Relaxed structures from a DFT study of a neutral Sn atom on Si's site in Cl-covered Si(110)

They can include metastable forms and reference structures, such as a clean host or a free molecule. Learned potentials proposed many of the starting structures, and made any amorphous part.

A slab (Cl12H12Si107Sn), relaxed in r2SCAN+rVV10 with the first 24 atoms held:
132
Lattice="11.5311 0 0 0 10.8716 0 0 0 30" pbc="T T F"
H 0 0.499 6
H 3.844 0.499 6
H 7.687 0.499 6
H 1.922 3.578 6
H 5.766 3.578 6
H 9.609 3.578 6
H 0 5.934 6
H 3.844 5.934 6
H 7.687 5.934 6
H 1.922 9.014 6
H 5.766 9.014 6
H 9.609 9.014 6
Si 0 1.359 7.217
Si 3.844 1.359 7.217
Si 7.687 1.359 7.217
Si 1.922 2.718 7.217
Si 5.766 2.718 7.217
Si 9.609 2.718 7.217
Si 0 6.795 7.217
Si 3.844 6.795 7.217
Si 7.687 6.795 7.217
Si 1.922 8.154 7.217
Si 5.766 8.154 7.217
Si 9.609 8.154 7.217
Si 3.843 -0.001 9.13
Si 7.688 -0.001 9.13
Si 1.922 4.077 9.132
Si 5.766 4.076 9.132
Si 9.609 4.077 9.132
Si 0 5.434 9.129
Si 3.844 5.434 9.127
Si 7.687 5.434 9.127
Si 1.922 9.513 9.132
Si 5.765 9.514 9.132
Si 9.609 9.513 9.132
Si 0 10.87 9.128
Si 0 1.358 11.045
Si 3.843 1.358 11.05
Si 7.688 1.358 11.05
Si 0 6.795 11.045
Si 3.844 6.796 11.042
Si 7.687 6.796 11.042
Si 1.922 2.717 11.054
Si 5.765 2.716 11.053
Si 9.609 2.717 11.054
Si 1.922 8.154 11.053
Si 5.765 8.155 11.052
Si 9.609 8.154 11.053
Si 0 -0.001 12.963
Si 3.844 -0.001 12.971
Si 7.687 -0.001 12.971
Si 1.923 4.077 12.977
Si 5.765 4.075 12.976
Si 9.608 4.077 12.977
Si 0 5.436 12.963
Si 3.844 5.436 12.957
Si 7.686 5.436 12.957
Si 1.922 9.511 12.98
Si 5.765 9.511 12.979
Si 9.609 9.511 12.98
Si 0 1.365 14.875
Si 3.844 1.358 14.891
Si 7.687 1.358 14.891
Si 1.923 2.719 14.904
Si 5.765 2.717 14.904
Si 9.607 2.719 14.904
Si 0 6.794 14.881
Si 3.844 6.792 14.874
Si 7.687 6.792 14.874
Si 1.922 8.153 14.907
Si 5.765 8.152 14.904
Si 9.608 8.153 14.907
Si 0 0.006 16.784
Si 3.844 0.001 16.81
Si 7.687 0.001 16.811
Si 1.922 4.07 16.837
Si 5.765 4.07 16.837
Si 9.609 4.07 16.838
Si 0 5.429 16.792
Si 3.843 5.431 16.784
Si 7.688 5.431 16.784
Si 1.917 9.518 16.833
Si 5.765 9.513 16.833
Si 9.614 9.518 16.833
Si 0 1.348 18.703
Si 3.842 1.357 18.73
Si 7.689 1.357 18.73
Si 0 6.79 18.698
Si 3.831 6.822 18.667
Si 7.7 6.821 18.667
Si 1.919 2.702 18.77
Si 5.765 2.709 18.776
Si 9.611 2.702 18.77
Si 1.91 8.157 18.764
Si 5.765 8.156 18.764
Si 9.621 8.157 18.764
Si 3.819 5.436 20.529
Si 7.712 5.436 20.529
Si 5.765 4.176 20.624
Si 0 5.388 20.569
Si 0 10.832 20.586
Si 3.836 10.846 20.62
Si 7.694 10.846 20.62
Si 1.926 4.064 20.7
Si 9.605 4.064 20.701
Si 1.923 9.499 20.718
Si 5.765 9.525 20.701
Si 9.608 9.499 20.717
Si 0 1.34 22.443
Si 0 6.758 22.428
Si 3.853 6.774 22.41
Si 7.678 6.775 22.41
Si 3.74 1.287 22.533
Si 7.791 1.287 22.533
Si 1.889 2.64 22.595
Si 9.642 2.64 22.595
Si 1.92 8.042 22.592
Si 9.611 8.043 22.592
Si 5.766 8.074 22.553
Sn 5.765 2.765 22.795
Cl 0 0.18 24.133
Cl -0.001 5.638 24.138
Cl 3.947 5.555 24.059
Cl 7.585 5.556 24.06
Cl 3.703 0.172 24.243
Cl 7.827 0.172 24.243
Cl 5.765 8.603 24.541
Cl 1.902 3.162 24.587
Cl 9.629 3.162 24.587
Cl 1.902 8.493 24.602
Cl 9.629 8.494 24.601
Cl 5.766 3.079 25.133

A slab (Cl12H12Si107Sn), relaxed in r2SCAN+rVV10 with the first 24 atoms held:
132
Lattice="11.5311 0 0 0 10.8716 0 0 0 30" pbc="T T F"
H 0 0.499 6
H 3.844 0.499 6
H 7.687 0.499 6
H 1.922 3.578 6
H 5.766 3.578 6
H 9.609 3.578 6
H 0 5.934 6
H 3.844 5.934 6
H 7.687 5.934 6
H 1.922 9.014 6
H 5.766 9.014 6
H 9.609 9.014 6
Si 0 1.359 7.217
Si 3.844 1.359 7.217
Si 7.687 1.359 7.217
Si 1.922 2.718 7.217
Si 5.766 2.718 7.217
Si 9.609 2.718 7.217
Si 0 6.795 7.217
Si 3.844 6.795 7.217
Si 7.687 6.795 7.217
Si 1.922 8.154 7.217
Si 5.766 8.154 7.217
Si 9.609 8.154 7.217
Si 0 -0.001 9.128
Si 1.922 4.077 9.133
Si 5.765 4.078 9.13
Si 9.609 4.077 9.133
Si 0 5.435 9.128
Si 3.843 5.435 9.129
Si 7.688 5.435 9.129
Si 1.921 9.513 9.132
Si 5.765 9.513 9.132
Si 9.61 9.513 9.132
Si 3.843 10.87 9.128
Si 7.688 10.87 9.128
Si 0 1.358 11.046
Si 3.844 1.357 11.046
Si 7.687 1.357 11.046
Si 5.765 2.716 11.047
Si 0 6.795 11.045
Si 3.844 6.797 11.045
Si 7.687 6.797 11.045
Si 1.923 2.716 11.054
Si 9.608 2.716 11.054
Si 1.921 8.155 11.055
Si 5.765 8.156 11.054
Si 9.61 8.155 11.055
Si 0 0.001 12.966
Si 3.843 0 12.967
Si 7.688 0 12.967
Si 1.924 4.076 12.977
Si 5.765 4.077 12.967
Si 9.606 4.076 12.977
Si 0 5.43 12.959
Si 3.844 5.437 12.962
Si 7.687 5.437 12.962
Si 1.921 9.512 12.981
Si 5.765 9.512 12.982
Si 9.61 9.512 12.981
Si 0 1.371 14.877
Si 3.843 1.36 14.885
Si 7.688 1.361 14.885
Si 1.923 2.724 14.907
Si 5.765 2.721 14.891
Si 9.607 2.724 14.907
Si 0 6.785 14.875
Si 3.843 6.792 14.883
Si 7.688 6.792 14.883
Si 1.916 8.147 14.905
Si 9.615 8.147 14.905
Si 5.765 8.151 14.908
Si 0 0.018 16.79
Si 1.92 4.078 16.843
Si 5.765 4.073 16.821
Si 9.611 4.078 16.843
Si 0 5.441 16.798
Si 3.842 5.435 16.799
Si 7.689 5.435 16.8
Si 1.904 9.513 16.828
Si 5.765 9.511 16.836
Si 9.627 9.513 16.828
Si 3.83 10.853 16.788
Si 7.701 10.853 16.788
Si 3.825 1.334 18.695
Si 7.706 1.334 18.695
Si 0 1.367 18.711
Si 5.765 2.632 18.682
Si 0 6.807 18.705
Si 3.827 6.832 18.684
Si 7.704 6.832 18.684
Si 1.925 2.717 18.778
Si 9.606 2.717 18.778
Si 1.91 8.178 18.777
Si 5.765 8.158 18.775
Si 9.621 8.178 18.777
Si 0 5.407 20.575
Si 3.722 5.515 20.588
Si 7.809 5.515 20.588
Si 0 10.859 20.599
Si 3.845 10.861 20.608
Si 7.686 10.861 20.608
Si 1.904 4.088 20.714
Si 9.627 4.088 20.714
Si 1.92 9.524 20.741
Si 5.765 9.531 20.705
Si 9.611 9.524 20.741
Sn 5.765 4.054 20.816
Si 0 6.777 22.438
Si 3.818 1.31 22.523
Si 7.712 1.31 22.523
Si 0 1.376 22.454
Si 3.828 6.834 22.474
Si 7.702 6.834 22.474
Si 1.93 2.659 22.603
Si 9.6 2.66 22.603
Si 1.9 8.091 22.645
Si 5.765 8.103 22.579
Si 9.631 8.091 22.645
Si 5.765 2.507 22.857
Cl -0.001 5.613 24.122
Cl 3.921 5.623 24.127
Cl 7.609 5.624 24.127
Cl 3.652 0.136 24.193
Cl 7.878 0.135 24.192
Cl 0 0.238 24.157
Cl 1.935 3.164 24.602
Cl 9.595 3.164 24.602
Cl 5.765 8.639 24.57
Cl 1.82 8.522 24.661
Cl 9.712 8.521 24.661
Cl 5.766 3.02 24.844

A slab (Cl12H12Si107Sn), relaxed in r2SCAN+rVV10 with the first 24 atoms held:
132
Lattice="11.5311 0 0 0 10.8716 0 0 0 30" pbc="T T F"
H 0 0.499 6
H 3.844 0.499 6
H 7.687 0.499 6
H 1.922 3.578 6
H 5.766 3.578 6
H 9.609 3.578 6
H 0 5.934 6
H 3.844 5.934 6
H 7.687 5.934 6
H 1.922 9.014 6
H 5.766 9.014 6
H 9.609 9.014 6
Si 0 1.359 7.217
Si 3.844 1.359 7.217
Si 7.687 1.359 7.217
Si 1.922 2.718 7.217
Si 5.766 2.718 7.217
Si 9.609 2.718 7.217
Si 0 6.795 7.217
Si 3.844 6.795 7.217
Si 7.687 6.795 7.217
Si 1.922 8.154 7.217
Si 5.766 8.154 7.217
Si 9.609 8.154 7.217
Si 0 -0.001 9.129
Si 1.923 4.078 9.132
Si 5.765 4.079 9.126
Si 9.608 4.078 9.132
Si 0 5.435 9.13
Si 3.843 5.436 9.129
Si 7.688 5.436 9.129
Si 1.921 9.512 9.132
Si 5.765 9.511 9.134
Si 9.61 9.512 9.132
Si 3.843 10.869 9.129
Si 7.688 10.868 9.129
Si 0 1.365 11.043
Si 3.844 1.357 11.046
Si 7.687 1.357 11.046
Si 5.765 2.716 11.04
Si 0 6.793 11.049
Si 3.843 6.795 11.048
Si 7.688 6.795 11.048
Si 1.925 2.717 11.052
Si 9.606 2.717 11.052
Si 1.921 8.154 11.055
Si 5.765 8.154 11.058
Si 9.61 8.154 11.055
Si 0 0.011 12.962
Si 3.843 0.002 12.97
Si 7.688 0.002 12.97
Si 1.924 4.07 12.979
Si 5.765 4.073 12.959
Si 9.607 4.07 12.979
Si 0 5.422 12.961
Si 3.843 5.434 12.966
Si 7.688 5.434 12.966
Si 1.915 9.519 12.976
Si 5.765 9.514 12.983
Si 9.616 9.519 12.976
Si 0 1.354 14.892
Si 3.841 1.358 14.892
Si 7.69 1.358 14.892
Si 1.92 2.716 14.911
Si 5.765 2.719 14.881
Si 9.611 2.716 14.911
Si 0 6.772 14.879
Si 3.828 6.814 14.872
Si 7.702 6.814 14.872
Si 1.901 8.151 14.893
Si 5.765 8.155 14.909
Si 9.629 8.151 14.893
Si 5.765 4.168 16.726
Si 1.924 4.069 16.844
Si 9.607 4.069 16.845
Si 0 5.428 16.81
Si 3.823 5.465 16.785
Si 7.708 5.465 16.785
Si 1.906 9.482 16.836
Si 5.765 9.505 16.847
Si 9.625 9.482 16.836
Si 3.822 10.835 16.786
Si 7.709 10.835 16.786
Si 0 10.866 16.81
Si 3.712 1.257 18.72
Si 7.819 1.257 18.72
Si 0 1.359 18.723
Si 0 6.788 18.726
Si 3.847 6.795 18.72
Si 7.684 6.795 18.721
Si 1.899 2.711 18.784
Sn 5.765 2.721 18.826
Si 9.632 2.71 18.784
Si 1.92 8.142 18.794
Si 5.765 8.148 18.783
Si 9.611 8.142 18.794
Si 0 5.405 20.613
Si 3.826 5.45 20.634
Si 7.705 5.45 20.634
Si 0 10.844 20.61
Si 3.819 10.817 20.63
Si 7.711 10.817 20.63
Si 1.927 4.082 20.719
Si 9.603 4.082 20.72
Si 5.765 9.52 20.713
Si 1.904 9.49 20.751
Si 9.626 9.49 20.751
Si 5.765 4.191 20.915
Si 0 1.36 22.466
Si 3.845 1.361 22.469
Si 7.686 1.361 22.469
Si 0 6.76 22.498
Si 3.83 6.826 22.492
Si 7.701 6.826 22.492
Si 1.924 2.648 22.593
Si 9.607 2.648 22.593
Si 1.897 8.078 22.645
Si 5.766 8.1 22.599
Si 9.635 8.079 22.644
Si 5.766 2.66 22.688
Cl 3.813 0.242 24.184
Cl 7.718 0.242 24.184
Cl 0 0.279 24.202
Cl -0.001 5.668 24.226
Cl 3.886 5.681 24.189
Cl 7.645 5.681 24.189
Cl 1.939 3.181 24.581
Cl 9.592 3.181 24.581
Cl 1.88 8.613 24.632
Cl 5.765 8.633 24.59
Cl 9.651 8.613 24.632
Cl 5.766 3.105 24.698

A slab (Cl12H12Si107Sn), relaxed in r2SCAN+rVV10 with the first 24 atoms held:
132
Lattice="11.5311 0 0 0 10.8716 0 0 0 30" pbc="T T F"
H 0 0.499 6
H 3.844 0.499 6
H 7.687 0.499 6
H 1.922 3.578 6
H 5.766 3.578 6
H 9.609 3.578 6
H 0 5.934 6
H 3.844 5.934 6
H 7.687 5.934 6
H 1.922 9.014 6
H 5.766 9.014 6
H 9.609 9.014 6
Si 0 1.359 7.217
Si 3.844 1.359 7.217
Si 7.687 1.359 7.217
Si 1.922 2.718 7.217
Si 5.766 2.718 7.217
Si 9.609 2.718 7.217
Si 0 6.795 7.217
Si 3.844 6.795 7.217
Si 7.687 6.795 7.217
Si 1.922 8.154 7.217
Si 5.766 8.154 7.217
Si 9.609 8.154 7.217
Si 0 0.001 9.131
Si 1.924 4.078 9.131
Si 5.765 4.081 9.121
Si 9.607 4.078 9.131
Si 0 5.43 9.126
Si 3.844 5.437 9.13
Si 7.687 5.437 9.13
Si 1.921 9.512 9.133
Si 5.766 9.512 9.135
Si 9.61 9.512 9.133
Si 3.843 10.87 9.13
Si 7.688 10.87 9.13
Si 0 1.372 11.042
Si 3.843 1.36 11.049
Si 7.688 1.36 11.049
Si 5.765 2.72 11.032
Si 0 6.784 11.045
Si 1.924 2.724 11.055
Si 9.607 2.724 11.055
Si 3.843 6.794 11.052
Si 7.688 6.794 11.052
Si 1.915 8.147 11.051
Si 9.616 8.147 11.051
Si 5.766 8.152 11.058
Si 5.765 4.075 12.95
Si 0 0.023 12.962
Si 1.92 4.078 12.985
Si 9.611 4.078 12.985
Si 0 5.44 12.976
Si 3.841 5.437 12.975
Si 7.69 5.437 12.975
Si 1.901 9.515 12.965
Si 5.765 9.51 12.983
Si 9.63 9.515 12.965
Si 3.828 10.852 12.957
Si 7.703 10.852 12.957
Si 5.765 2.623 14.787
Si 3.823 1.328 14.874
Si 7.708 1.328 14.874
Si 0 1.367 14.897
Si 1.925 2.725 14.916
Si 9.606 2.725 14.916
Si 0 6.799 14.897
Si 3.821 6.831 14.874
Si 7.71 6.831 14.874
Si 1.905 8.183 14.904
Si 5.765 8.16 14.917
Si 9.625 8.183 14.904
Si 0 0.011 16.819
Si 3.846 0.004 16.821
Si 7.685 0.004 16.821
Si 0 5.438 16.818
Si 3.712 5.542 16.815
Si 7.819 5.542 16.815
Si 1.899 4.079 16.854
Sn 5.765 4.072 16.873
Si 9.632 4.079 16.854
Si 1.92 9.519 16.858
Si 5.765 9.514 16.851
Si 9.611 9.519 16.858
Si 0 1.37 18.733
Si 0 6.803 18.733
Si 3.824 1.332 18.761
Si 7.707 1.332 18.761
Si 1.925 2.719 18.794
Si 9.606 2.719 18.794
Si 3.821 6.834 18.75
Si 7.71 6.834 18.75
Si 1.905 8.178 18.814
Si 5.765 8.157 18.785
Si 9.625 8.178 18.814
Si 5.765 2.615 18.957
Si 0 0.003 20.635
Si 0 5.415 20.615
Si 3.842 5.415 20.612
Si 7.689 5.415 20.612
Si 3.825 10.832 20.643
Si 7.705 10.832 20.643
Si 1.922 4.087 20.724
Si 9.609 4.087 20.725
Si 5.765 9.524 20.717
Si 5.765 4.088 20.792
Si 1.899 9.522 20.756
Si 9.632 9.522 20.756
Si 0 1.382 22.493
Si 3.844 1.363 22.493
Si 7.687 1.363 22.493
Si 0 6.777 22.49
Si 3.845 6.797 22.472
Si 7.686 6.797 22.473
Si 1.927 2.662 22.607
Si 9.604 2.662 22.608
Si 1.913 8.074 22.616
Si 5.765 8.09 22.586
Si 9.618 8.074 22.615
Si 5.766 2.66 22.663
Cl 0 0.287 24.222
Cl 3.817 0.282 24.231
Cl 7.713 0.282 24.23
Cl -0.001 5.701 24.229
Cl 3.875 5.708 24.205
Cl 7.656 5.709 24.206
Cl 1.938 3.209 24.591
Cl 9.593 3.209 24.592
Cl 1.915 8.618 24.6
Cl 5.765 8.648 24.566
Cl 9.616 8.618 24.599
Cl 5.766 3.159 24.658

A slab (Cl12H12Si107Sn), relaxed in r2SCAN+rVV10 with the first 24 atoms held:
132
Lattice="11.5311 0 0 0 10.8716 0 0 0 30" pbc="T T F"
H 0 0.499 6
H 3.844 0.499 6
H 7.687 0.499 6
H 1.922 3.578 6
H 5.766 3.578 6
H 9.609 3.578 6
H 0 5.934 6
H 3.844 5.934 6
H 7.687 5.934 6
H 1.922 9.014 6
H 5.766 9.014 6
H 9.609 9.014 6
Si 0 1.359 7.217
Si 3.844 1.359 7.217
Si 7.687 1.359 7.217
Si 1.922 2.718 7.217
Si 5.766 2.718 7.217
Si 9.609 2.718 7.217
Si 0 6.795 7.217
Si 3.844 6.795 7.217
Si 7.687 6.795 7.217
Si 1.922 8.154 7.217
Si 5.766 8.154 7.217
Si 9.609 8.154 7.217
Si 0 0.017 9.132
Si 1.92 4.078 9.136
Si 5.766 4.081 9.113
Si 9.611 4.078 9.136
Si 0 5.44 9.136
Si 3.84 5.438 9.137
Si 7.691 5.438 9.137
Si 1.904 9.517 9.124
Si 5.766 9.511 9.136
Si 9.627 9.517 9.124
Si 3.829 10.853 9.121
Si 7.702 10.853 9.121
Si 5.766 2.624 10.94
Si 3.824 1.33 11.038
Si 7.707 1.33 11.038
Si 3.821 6.83 11.039
Si 7.71 6.83 11.039
Si 0 1.369 11.062
Si 1.925 2.726 11.064
Si 9.606 2.726 11.064
Si 0 6.797 11.061
Si 1.905 8.18 11.054
Si 5.766 8.16 11.066
Si 9.626 8.18 11.054
Si 0 0.013 12.988
Si 3.845 0.004 12.987
Si 7.686 0.004 12.988
Si 1.9 4.08 12.998
Sn 5.766 4.076 13.014
Si 9.631 4.08 12.998
Si 0 5.438 12.988
Si 3.712 5.545 12.987
Si 7.819 5.545 12.987
Si 1.919 9.52 13
Si 5.766 9.514 12.996
Si 9.612 9.52 13
Si 3.823 1.326 14.939
Si 7.709 1.326 14.939
Si 0 1.367 14.914
Si 1.925 2.724 14.933
Si 9.606 2.724 14.933
Si 0 6.799 14.913
Si 3.82 6.831 14.933
Si 7.711 6.831 14.933
Si 5.766 8.161 14.928
Si 1.905 8.183 14.95
Si 9.626 8.183 14.95
Si 5.766 2.617 15.085
Si 0 0.022 16.846
Si 0 5.439 16.832
Si 3.842 5.436 16.829
Si 7.69 5.436 16.83
Si 1.921 4.077 16.866
Si 5.766 4.075 16.918
Si 9.611 4.077 16.866
Si 1.9 9.514 16.892
Si 5.766 9.509 16.866
Si 9.631 9.514 16.892
Si 3.828 10.85 16.853
Si 7.703 10.85 16.853
Si 7.688 1.365 18.75
Si 3.843 6.796 18.743
Si 7.688 6.796 18.743
Si 0 1.377 18.755
Si 3.844 1.365 18.75
Si 1.925 2.72 18.803
Si 5.766 2.717 18.842
Si 9.606 2.72 18.802
Si 0 6.786 18.754
Si 1.915 8.141 18.811
Si 5.766 8.147 18.796
Si 9.616 8.141 18.811
Si 0 5.407 20.638
Si 3.845 5.418 20.632
Si 7.686 5.418 20.633
Si 0 10.853 20.631
Si 3.843 10.852 20.635
Si 7.688 10.852 20.634
Si 1.926 4.086 20.731
Si 9.605 4.086 20.731
Si 1.921 9.522 20.731
Si 5.765 9.524 20.721
Si 9.61 9.522 20.731
Si 5.766 4.089 20.762
Si 0 1.365 22.492
Si 3.845 1.363 22.498
Si 7.687 1.363 22.498
Si 0 6.798 22.493
Si 3.845 6.805 22.489
Si 7.687 6.805 22.489
Si 1.924 2.655 22.602
Si 5.766 2.657 22.629
Si 9.608 2.655 22.602
Si 1.921 8.093 22.605
Si 5.766 8.097 22.597
Si 9.611 8.093 22.605
Cl 0 0.317 24.249
Cl 3.855 5.746 24.239
Cl 7.676 5.748 24.24
Cl 3.834 0.313 24.253
Cl 7.697 0.312 24.253
Cl 0 5.754 24.252
Cl 1.922 3.229 24.577
Cl 5.766 3.209 24.609
Cl 9.609 3.229 24.576
Cl 1.919 8.657 24.582
Cl 5.765 8.667 24.573
Cl 9.613 8.657 24.583
